Relaxed structures: amorphous Ta63Ti27Nb10 oxide

A learned potential made each cell by melting and quenching, and DFT then relaxed it at 0 K.

A cell of the glass, with its volume free (Nb3O71Ta19Ti8), relaxed in r2SCAN+rVV10:
101
Lattice="11.1757 0 0 0 11.1757 0 0 0 11.1757" pbc="T T T"
Ti 5.114 3.281 0.277
O 3.229 7.005 0.646
O 5.609 1.398 0.72
O 10.734 2.522 0.905
O 10.105 6.793 0.855
Ta 4.126 8.671 1.045
O 1.25 4.927 1.074
O 5.799 7.436 1.11
O 5.282 4.899 1.235
Ti 1.312 2.888 1.269
O 8.082 9.141 1.274
Ta 10.076 9.048 1.395
O 5.674 9.829 1.352
Ta 9.442 1.431 1.634
Ta 3.324 5.356 1.623
O 10.375 10.839 1.567
O 8.431 2.998 2.021
O 7.833 5.603 2.017
Ta 0.205 6.133 2.141
O 0.544 8.248 2.108
O 3.089 3.49 2.186
O 7.567 0.438 2.477
Ta 6.136 6.271 2.586
Ti 5.775 1.117 2.7
O 1.316 1.867 2.772
O 5.921 2.85 2.819
O 10.405 4.709 2.85
O 3.523 8.854 2.872
O 2.026 6.314 2.964
Nb 7.191 9.626 3.124
O 4.366 5.958 3.178
O 3.876 1.017 3.269
Ta 8.561 4.387 3.289
O 9.268 8.546 3.314
O 9.797 1.24 3.559
O 6.671 7.852 3.572
Ti 1.76 8.423 3.649
O 5.568 10.383 3.719
Ta 2.589 2.624 4.015
O 1.799 10.153 3.995
Ti 3.652 10.537 4.069
O 6.743 5.023 4.245
O 0.064 6.895 4.173
O 1.58 4.168 4.488
O 8.242 3.075 4.699
O 9.024 5.814 4.713
O 8.078 10.31 4.674
Ta 8.444 1.061 4.827
O 6.448 1.371 4.8
Ti 6.013 3.2 4.818
O 4.241 3.329 4.752
Ta 9.606 7.714 4.968
Ta 1.607 5.882 5.343
O 2.171 7.757 5.26
O 2.278 1.534 5.506
O 3.822 10.55 5.835
O 10.659 8.914 5.994
Ti 7.637 5.699 6.093
O 3.21 5.595 6.209
O 8.23 7.465 6.247
O 9.454 1.05 6.372
O 5.902 6.442 6.443
O 11.144 3.052 6.576
O 6.329 3.767 6.606
O 0.334 5.711 6.711
Ta 3.118 0.712 7.05
O 1.083 10.993 7.095
O 8.843 4.849 7.223
O 4.562 1.812 7.267
Nb 11.008 1.444 7.549
Ta 4.547 5.926 7.572
Ta 11.12 9.508 7.785
Ta 10.575 4.398 7.941
O 3.782 4.095 8.097
O 1.904 1.852 8.249
Ta 5.684 3.186 8.373
O 3.779 7.429 8.37
O 10.033 7.978 8.398
O 3.621 10.596 8.495
O 10.188 10.925 8.493
O 6.932 1.67 8.572
O 10.321 2.613 8.847
O 5.837 5.088 8.769
O 1.431 8.835 8.787
O 1.172 4.408 8.958
Ta 3.242 9.035 9.334
Ta 2.57 3.306 9.452
O 10.014 5.471 9.522
O 4.449 2.352 9.782
Nb 9.569 7.199 10.021
O 6.844 10.43 10.1
O 7.766 7.553 10.188
O 4.972 8.638 10.29
Ta 6.869 1.114 10.37
O 6.581 3.281 10.428
O 10.353 8.906 10.743
O 3.487 4.353 10.933
O 1.97 2.197 10.956
Ti 6.707 8.864 11.023
O 8.538 1.143 11.106
O 2.836 9.59 11.151

A cell of the glass, with its volume free (Nb3O71Ta19Ti8), relaxed in r2SCAN+rVV10:
101
Lattice="10.9812 0 0 0 10.9812 0 0 0 10.9812" pbc="T T T"
Ta 4.379 1.952 0.109
O 3.185 3.366 0.133
O 10.153 8.248 0.102
O 7.626 10.048 0.116
O 2.257 0.91 0.196
O 3.846 5.888 0.165
O 8.086 1.648 0.286
O 4.945 0.065 0.607
Ta 2.118 4.896 0.732
O 1.427 6.745 0.744
O 6.246 5.564 0.881
O 10.49 0.192 1.015
Ti 8.049 4.852 1.137
Ta 8.619 0.185 1.3
Nb 4.863 9.395 1.38
O 8.73 6.503 1.549
Ta 1.37 10.801 1.461
O 5.181 2.336 1.843
O 9.618 4.012 1.94
Ta 9.87 7.954 2.017
Ti 4.806 5.933 2.078
O 0.761 8.932 2.113
O 3.098 9.939 2.107
O 1.168 4.251 2.19
O 4.008 7.634 2.153
O 8.786 9.373 2.292
O 3.465 4.869 2.5
O 7.379 3.805 2.65
O 6.006 9.521 2.801
O 7.806 0.901 2.885
O 1.406 0.857 2.968
Ta 2.388 8.322 3.233
Ta 6.346 2.322 3.3
O 5.836 5.995 3.606
O 1.785 6.642 3.614
Ta 9.36 3.721 3.739
O 10.158 7.346 3.833
Ti 1.85 4.706 3.901
O 10.22 2.039 4.038
O 5.186 0.833 4.113
O 10.124 10.61 4.348
O 2.498 2.997 4.386
O 5.297 3.319 4.517
O 10.845 4.738 4.464
O 3.921 8.847 4.476
O 1.547 9.438 4.506
O 8.41 5.371 4.601
Ti 5.715 9.671 4.676
Ta 0.786 0.605 4.819
O 7.92 2.525 4.821
Nb 8.718 0.725 5.003
Ta 3.949 2.015 5.088
O 2.769 0.469 5.21
Ta 6.674 6.243 5.237
O 6.612 8.077 5.187
O 7.282 10.594 5.215
O 2.969 5.329 5.341
Ta 9.913 6.54 5.543
Ti 2.824 9.585 6.016
O 0.653 1.936 6.117
O 4.832 10.209 6.265
O 5.349 5.794 6.448
O 9.955 8.278 6.356
O 0.859 10.371 6.491
O 2.692 7.847 6.578
O 9.503 0.529 6.744
O 0.282 6.005 6.655
O 8.183 6.282 6.78
O 4.428 1.898 6.888
Ta 3.458 6.161 6.926
Ti 10.319 9.736 7.372
Ti 10.726 1.962 7.761
O 10.697 3.71 7.827
Ta 5.02 0.314 7.901
O 7.925 3.633 7.924
O 3.083 10.26 7.884
O 2.447 5.001 7.994
O 6.679 1.129 8.332
O 8.7 9.483 8.446
Ta 0.577 5.285 8.534
Nb 7.986 5.405 8.538
O 4.29 7.006 8.607
O 5.821 9.667 8.665
O 1.164 1.474 8.792
O 0.425 9.801 8.913
O 9.355 1.619 9.031
O 9.707 5.866 9.037
O 1.077 7.116 9.003
O 6.089 5.079 9.06
Ta 2.016 10.901 9.329
O 3.934 0.9 9.386
Ta 7.711 2.394 9.438
O 7.28 7.147 9.514
Ta 7.324 9.051 9.538
Ta 5.293 6.451 10.045
O 5.826 2.62 10.218
O 0.943 4.543 10.261
O 8.162 4.204 10.395
Ti 0.873 8.013 10.507
O 2.034 9.502 10.768
O 5.549 8.262 10.968

A cell of the glass, with its volume free (Nb3O71Ta19Ti8), relaxed in r2SCAN+rVV10:
101
Lattice="10.9817 0 0 0 10.9817 0 0 0 10.9817" pbc="T T T"
Ta 8.171 8.769 0.084
O 2.83 1.603 0.224
O 5.236 5.744 0.43
Ti 0.401 4.764 0.703
O 3.264 7.222 0.835
Ta 6.937 6.122 0.924
Ta 2.503 8.934 0.908
O 8.085 2.12 0.984
O 5.469 3.347 1.004
O 6.446 8.174 1.081
O 2.895 4.384 1.337
Ta 1.123 1.504 1.393
O 1.755 10.715 1.49
O 10.382 0.673 1.602
O 8.206 9.942 1.706
O 8.641 7.376 1.78
O 10.664 3.446 1.961
Ti 8.906 3.216 2.09
O 7.902 4.762 2.053
O 0.203 6.045 2.117
Nb 4.217 3.516 2.342
O 0.012 8.903 2.629
O 4.116 1.656 2.75
O 2.576 8.505 2.898
Ta 9.707 10.406 2.9
O 6.547 6.587 2.954
Ta 7.008 8.519 3.005
Ta 10.064 7.111 3.135
O 5.628 9.997 3.109
O 1.407 1.932 3.197
O 5.725 4.046 3.46
O 8.37 3.086 3.813
O 8.762 8.817 3.838
O 8.801 0.668 3.937
Ta 4.706 0.351 4.046
O 3.27 4.412 3.974
Ta 7.282 4.897 4.084
O 8.974 5.9 4.1
Ta 1.512 8.99 4.308
O 2.718 10.727 4.305
O 6.219 1.386 4.549
O 0.158 10.616 4.529
O 0.16 7.52 4.758
O 6.503 8.299 4.869
Nb 1.677 1.285 5.017
Ta 7.919 1.793 5.307
O 3.414 1.929 5.316
O 6.323 5.773 5.523
O 1.262 3.19 5.686
Ta 3.037 4.017 5.703
O 7.672 3.777 5.802
O 2.407 8.347 5.785
O 4.775 10.524 5.816
O 9.829 2.043 6.162
O 8.301 0 6.295
O 10.715 5.325 6.398
O 8.664 7.342 6.363
O 2.741 5.674 6.518
Ta 6.788 7.384 6.469
O 4.727 3.812 6.626
O 1.053 0.651 6.709
Ta 10.276 10.846 6.705
Ti 10.418 7.158 6.76
O 10.648 9.066 6.794
O 4.863 7.667 7.025
O 7.008 1.906 7.11
Ta 10.592 3.606 7.081
Ta 6.413 3.905 7.35
Ta 4.88 9.67 7.426
O 6.808 9.147 7.497
Ta 2.894 7.335 7.562
O 7.05 5.679 7.966
O 1.043 7.261 8.106
O 3.212 9.238 8.149
O 9.102 3.977 8.242
Ta 7.589 0.186 8.258
O 0.916 3.309 8.315
O 9.613 0.069 8.413
O 9.741 6.728 8.547
O 5.523 0.043 8.59
O 3.173 1.379 8.766
O 5.977 3.344 9.053
O 3.568 6.609 9.13
Ti 8.531 5.452 9.275
O 7.803 1.56 9.466
Ti 2.261 2.737 9.604
O 3.351 4.07 9.715
O 7.619 9.948 9.788
Ti 0.185 7.13 9.87
Ti 4.056 0.542 10.157
O 7.656 7.002 10.282
O 7.559 4.569 10.628
O 1.443 5.843 10.556
O 9.891 8.37 10.57
O 1.3 8.482 10.568
Nb 6.721 2.588 10.699
O 10.04 5.463 10.689
Ti 3.444 5.711 10.783
O 5.569 1.118 10.92
O 0.824 2.922 10.942
O 3.803 9.876 10.916

A cell of the glass, with its volume free (Nb3O71Ta19Ti8), relaxed in r2SCAN+rVV10:
101
Lattice="11.2048 0 0 0 11.2048 0 0 0 11.2048" pbc="T T T"
O 4.003 6.714 0.124
Ta 11.028 6.846 0.073
O 8.685 10.031 0.095
O 5.486 2.879 0.542
Ta 4.932 8.09 0.887
O 6.901 8.23 0.86
O 4.972 10.224 0.878
Ti 9.097 0.312 0.97
O 9.073 7.201 0.985
O 0.345 8.654 1.043
Ta 3.781 3.41 1.15
O 6.801 5.217 1.06
O 0.082 3.29 1.207
O 9.058 3.809 1.35
Nb 7.167 3.391 1.403
O 10.978 0.575 1.568
O 7.648 1.231 1.69
O 0.056 5.946 1.787
O 2.649 2.239 2.031
Ti 7.625 6.898 2.091
O 3.537 8.733 2.051
O 1.999 11.072 2.071
Nb 0.348 9.891 2.33
O 4.111 4.732 2.38
Ta 0.792 1.967 2.492
O 5.558 7.029 2.476
Ta 3.759 10.594 2.457
O 4.963 0.843 2.704
Ta 10.395 4.537 2.672
O 9.723 10.083 2.754
O 8.705 5.593 3.093
O 6.735 3.024 3.184
O 10.205 2.653 3.426
O 1.093 3.972 3.413
O 6.992 10.318 3.492
Ta 6.742 1.016 3.553
O 7.984 7.935 3.649
Nb 4.454 6.02 3.827
O 1.165 9.098 3.817
O 0.782 1.212 4.219
O 3.425 7.451 4.211
O 8.531 0.84 4.373
O 10.738 5.627 4.409
O 3.649 10.238 4.355
Ta 8.665 9.888 4.517
Ti 9.253 6.832 4.609
O 3.225 4.921 4.896
Ta 1.338 5.013 5.034
O 5.878 5.932 4.996
O 9.95 8.403 4.993
Ti 10.261 1.577 5.053
O 5.774 0.865 5.246
Ta 2.136 8.52 5.382
O 10.268 10.91 5.516
O 1.446 6.844 5.765
O 9.37 2.973 5.919
Ta 4.634 10.769 5.988
O 6.842 3.778 6.23
O 8.457 6.294 6.176
O 7.902 9.949 6.184
O 0.747 3.961 6.365
O 3.745 8.882 6.483
O 1.093 9.508 6.596
Ta 6.81 5.646 6.666
O 3.448 0.517 6.922
O 0.045 1.535 6.966
O 5.769 9.974 7.302
Ta 8.251 3.029 7.389
Ta 11.127 10.876 7.352
O 7.733 1.309 7.644
O 5.859 7.044 7.568
Ti 7.63 10.568 8.011
O 2.399 2.305 8.197
Ta 0.818 3.206 8.233
O 9.542 10.584 8.217
O 7.445 4.734 8.317
Ta 4.725 8.427 8.252
O 9.8 3.379 8.587
O 3.35 7.212 8.586
O 1.782 4.818 8.656
Ti 2.788 0.582 8.788
O 7.665 8.949 8.867
O 3.761 10.134 8.93
O 1.114 11.115 8.854
O 6.497 0.001 9.516
O 4.899 5.019 9.571
Ta 3.054 5.719 9.794
O 0.45 2.708 10.013
O 10.069 7.923 9.977
Ti 6.702 5.007 10.068
O 7.366 6.626 10.079
O 5.241 8.663 10.106
O 3.751 0.982 10.314
Ti 4.986 10.779 10.271
O 7.815 3.503 10.51
Ta 8.295 8.298 10.519
O 10.33 5.219 10.572
O 1.53 6.687 10.587
Ta 9.94 3.335 10.684
O 9.426 1.463 10.888
O 2.783 4.205 11.073

A cell of the glass, with its volume free (Nb3O71Ta19Ti8), relaxed in r2SCAN+rVV10:
101
Lattice="11.1044 0 0 0 11.1044 0 0 0 11.1044" pbc="T T T"
O 4.137 4.436 0.039
O 1.817 4.085 0.085
Ta 2.833 5.921 0.132
Ta 3.207 2.604 0.274
O 4.676 6.77 0.335
Ti 10.931 3.924 0.388
Ta 6.295 1.722 0.486
Nb 4.489 8.864 0.585
O 11.05 7.744 0.742
O 9.364 4.8 0.825
O 10.936 2.185 0.906
Ta 9.334 8.752 1.038
O 10.213 10.672 1.114
O 3.396 10.181 1.385
O 4.779 2.674 1.629
O 6.656 5.205 1.623
O 8.338 7.294 1.633
O 1.904 6.19 1.687
O 7.552 2.447 1.77
O 5.946 0.327 1.89
O 5.688 8.735 1.916
O 2.466 2.429 2.094
O 0.336 4.149 2.298
Ta 8.426 5.509 2.33
O 8.225 9.827 2.302
Ta 0.653 7.385 2.662
O 0.954 0.315 2.837
Ta 0.62 2.308 2.849
O 2.007 8.603 2.921
O 10.472 8.86 2.921
O 10.135 6.243 3.134
Ta 9.754 10.79 3.106
O 9.879 1.642 3.174
Ta 2.709 10.418 3.307
Nb 6.29 10.289 3.367
Ta 4.145 2.696 3.467
O 9.03 4.003 3.452
Ta 7.89 2.394 3.658
O 7.953 0.458 3.823
O 4.443 9.815 3.774
O 6.001 2.761 3.944
O 3.389 1.09 4.053
O 3.289 4.172 4.099
O 4.31 6.597 4.064
Ti 10.917 4.808 4.23
O 7.334 5.859 4.153
O 1.216 6.145 4.229
O 6.899 8.703 4.322
O 0.579 3.108 4.543
Ta 6.024 7.085 4.617
O 10.182 10.555 4.924
O 1.936 10.024 5.001
O 5.926 0.155 5.078
Ti 2.92 5.914 5.212
O 8.059 2.868 5.555
O 9.971 4.988 5.762
O 2.88 7.634 5.954
O 4.059 4.962 6.366
O 5.818 7.124 6.453
Ta 8.4 4.345 6.631
O 9.949 8.465 6.554
Ti 5.294 0.502 6.68
Ta 2.464 9.32 6.678
O 1.577 5.351 6.848
Ta 10.212 10.464 6.791
O 4.888 2.263 6.932
O 9.769 1.17 7.043
O 3.961 10.344 7.022
O 6.547 4.625 7.2
O 0.864 10.391 7.299
O 8.384 6.275 7.485
O 0.814 2.793 7.6
Ti 4.715 3.96 7.602
O 6.53 0.007 7.916
Ti 9.142 7.99 8.027
O 8.914 3.48 8.135
Nb 6.536 6.468 8.158
Ti 10.359 2.319 8.342
O 8.969 9.973 8.275
Ta 1.47 4.417 8.396
O 7.11 8.309 8.399
O 2.088 8.448 8.375
O 3.166 3.701 8.719
O 5.077 5.518 8.96
O 10.493 7.566 9.143
Ta 7.191 10.112 9.37
O 10.959 3.977 9.604
O 10.373 1.083 9.675
O 1.688 6.093 9.679
Ta 1.061 8.158 9.883
O 7.259 6.211 9.986
O 5.522 9.536 10.247
O 0.716 9.928 10.267
O 7.336 0.544 10.515
O 4.634 1.622 10.54
O 6.562 3.438 10.607
O 8.43 9.101 10.577
O 1.947 1.321 10.784
Ti 0.289 0.491 10.98
Ta 6.007 5.195 10.963
O 2.653 7.971 11.043

A cell of the glass, with its volume free (Nb3O71Ta19Ti8), relaxed in r2SCAN+rVV10:
101
Lattice="11.0391 0 0 0 11.0391 0 0 0 11.0391" pbc="T T T"
O 8.349 2.392 0.372
O 5.78 2.606 0.642
Ta 8.844 0.365 0.948
O 2.621 2.818 0.91
O 8.564 9.574 0.934
O 1.403 0.554 1.055
O 1.744 5.344 1.135
O 3.153 9.047 1.189
O 9.416 4.792 1.314
Ti 7.752 6.123 1.314
Ti 2.635 10.601 1.927
Ta 7.146 2.741 2.025
O 4.206 4.668 2.033
O 6.315 6.892 2.024
O 4.06 0.68 2.154
O 7.456 0.819 2.164
O 10.228 0.529 2.285
Ta 2.368 4.041 2.479
O 6.925 4.635 2.557
O 9.016 6.493 2.931
O 8.865 2.93 3.049
O 0.511 3.858 3.05
O 10.345 9.006 2.964
Ta 9.782 4.525 3.212
Ta 5.265 5.668 3.22
O 5.871 2.426 3.404
O 1.744 10.326 3.452
O 2.925 2.486 3.706
Ta 10.858 10.729 3.836
Ta 4.635 1.157 3.888
O 2.687 5.357 3.879
O 4.659 7.371 3.969
Ta 9.977 7.62 4.152
O 4.705 10.27 4.217
O 0.198 6.247 4.426
O 9.172 11.008 4.731
O 0.605 1.241 4.783
O 5.178 4.647 4.762
O 9.034 4.764 5.005
O 2.382 7.752 5.144
Ta 4.142 8.751 5.168
O 0.012 9.157 5.324
O 8.706 7.785 5.482
O 6.366 1.075 5.554
O 3.913 1.492 5.636
Ta 2.013 2.132 5.623
Ta 1.933 5.806 5.561
O 1.561 3.944 5.918
O 6.436 6.389 5.891
Ta 8.155 0.487 6.233
O 8.929 2.332 6.185
O 2.853 9.778 6.41
O 5.423 8.551 6.455
Ti 1.293 8.671 6.466
O 3.52 5.917 6.587
Ta 8.727 4.079 6.736
O 7.658 9.763 6.693
O 6.724 3.661 6.826
Ta 5.28 5.075 6.761
Ta 7.278 7.843 6.803
O 0.84 6.845 6.994
Ta 5.415 1.924 7.118
O 4.24 3.429 7.121
O 1.939 1.149 7.167
O 10.421 4.472 7.457
O 9.671 0.336 7.56
O 8.299 6.085 7.581
O 4.513 0.429 7.849
O 7.162 1.214 7.917
O 0.862 9.548 8.032
Ta 2.85 10.749 8.36
O 5.906 5.667 8.49
Ti 0.154 5.81 8.525
O 7.161 8.004 8.723
O 3.376 8.928 8.742
Ta 10.502 10.556 8.942
O 8.447 3.246 8.992
O 1.589 4.85 9.005
O 5.514 2.462 9.172
Ti 7.54 6.148 9.306
O 1.246 0.344 9.412
O 9.407 9.163 9.41
Ti 7.268 1.929 9.635
O 2.764 2.198 9.581
O 9.663 5.565 9.693
O 0.882 7.043 9.885
O 3.577 10.847 10.245
O 7.656 0.184 10.275
O 3.91 4.659 10.256
Ti 7.728 9.107 10.363
Ta 2.269 5.949 10.476
O 10.273 0.65 10.558
Nb 4.189 2.959 10.609
Ti 9.324 4.014 10.579
O 3.712 7.126 10.553
Nb 4.094 9.016 10.55
Nb 1.224 1.784 10.723
O 11.012 3.182 10.704
O 7.415 4.943 10.83
O 5.912 9.188 10.758
O 7.968 7.306 10.927
